Computed properties of CsKIn3 (I4/mmm)

This crystal was derived from Cs2In3 (I4/mmm; itself a constructed crystal) by replacing 50% of the Cs by K in an ordered pattern.

PBEsol: plane-wave DFT (VASP), gave the structure
LDA+SOC: plane-wave DFT (our DFT code), relaxed for itself
PET-OMat-S: machine-learned potential, relaxed for itself

Computing times, on virtual CPUs of a shared AMD EPYC server
Method | k-points | One run
PBEsol (VASP) | 4×4×4 | not given
LDA+SOC (our DFT code) | 4×4×4 | 41 s on 2 CPUs
HLE17 (VASP) | 4×4×4 | not given
r2SCAN (GPAW) | 4×4×4 | not given
HSE06 (our DFT code) | 2×2×2 | 39 s on 1 CPU
r2SCANh+SOC (our DFT code) | 2×2×2 | 86 s on 4 CPUs
PET-OMat-S | n/a | under 1 s on 1 CPU
One run is the wall time to compute the 10-atom cell from scratch, at fixed geometry with those k-points, plus any analysis of its bands, orbitals and charges, which differs between methods.

A machine-learned potential finds that this structure, once disturbed, distorts and gains at least 12 meV per atom.

{"space_group": "I4/mmm (No. 139)", "abc_angstrom": [6.8, 6.8, 16.157], "angles": [90, 90, 90], "sites": [["In", "4e", 0, 0, 0.1463], ["In", "8i", 0, 0.2959, 0], ["K", "4d", 0, 0.5, 0.25], ["Cs", "4e", 0, 0, 0.388]]}

Property | PBEsol | LDA+SOC | PET-OMat-S
Formation energy (eV/atom) | −0.149 | −0.198 | −0.132
Volume per atom (Å³) | 37.36 | 35.14 | 40.80

It has no band gap in PBEsol.

At 0 K, PBEsol in our DFT code finds no imaginary vibration at the zone centre, though PET-OMat-S finds it unstable, with imaginary vibration at the zone centre (down to 30i cm⁻¹).